Monoclinic Rb2TeBrCl3I2 from first principles

Rb2TeBrCl3I2 was derived from Rb2TeBr4I2 (I4/m; itself a constructed crystal) by replacing 75% of the Br by Cl in an ordered pattern.

VASP relaxed the cell in r2SCAN, with PBE PAW potentials (Cl, Br, Rb_sv, Te, I), a 450 eV cutoff, Gaussian smearing of 0.02 eV. A copy was also relaxed with the hybrid HSE06 (VASP) and PBEsol (GPAW).

Computing times, on virtual CPUs of a shared Intel Xeon server
Method | k-points | One run
r2SCAN (VASP) | 5×5×5 | not given
PBEsol (GPAW) | 5×5×5 | 4.7 min on 2 CPUs
LAK (VASP) | 5×5×5 | not given
HSE06 (VASP) | 2×2×2 | not given
One run is the wall time to compute the 9-atom cell from scratch, at fixed geometry with those k-points, plus any analysis of its bands, orbitals and charges, which differs between methods. Semilocal runs correct the energies, forces and stresses of HSE06 (VASP) for a coarse k-mesh, and a single run's time leaves them out.

Spin-orbit coupling is left out of the properties listed below, though the crystal holds I and Te. The formation energy's elemental references include the Br2 molecule and the I2 molecule. The HSE06 k-mesh is coarse, which can put its gap about 0.05 eV off.

The crystal is monoclinic (Cm). Its primitive cell in extended XYZ format, in Å:
9
Lattice="-3.9545 3.914 5.569 3.9545 -3.914 5.569 3.8228 3.7813 -5.569" pbc="T T T"
Cl 1.328 2.196 0
Cl 2.577 1.562 5.569
Cl -1.718 2.616 5.569
Br 5.489 1.288 0
Rb -0.099 3.808 2.689
Rb 3.855 -0.106 2.88
Te -3.924 3.911 5.569
I 3.825 3.773 -2.617
I 3.825 3.773 2.617

Property | Method and value
Band gap (eV) | r2SCAN gives 2.09, HSE06 gives 2.66, PBEsol gives 1.79
Formation energy (eV/atom) | r2SCAN gives −1.297, HSE06 gives −1.150, PBEsol gives −1.207
Volume per atom (Å³) | r2SCAN gives 37.02, HSE06 gives 38.88, PBEsol gives 35.20
Bulk modulus (GPa) | r2SCAN gives 10, PBEsol gives 10
Harmonic-mean hole mass (m_e) | r2SCAN gives 1.23, HSE06 gives 1.47, PBEsol gives 1.14
Shear modulus (GPa) | r2SCAN gives 5, PBEsol gives 5

In r2SCAN the gap is indirect; the valence edge is mainly I p and Cl p; the conduction edge is mainly Te p and I p.

At 0 K, PBEsol finds no imaginary vibration at the zone centre.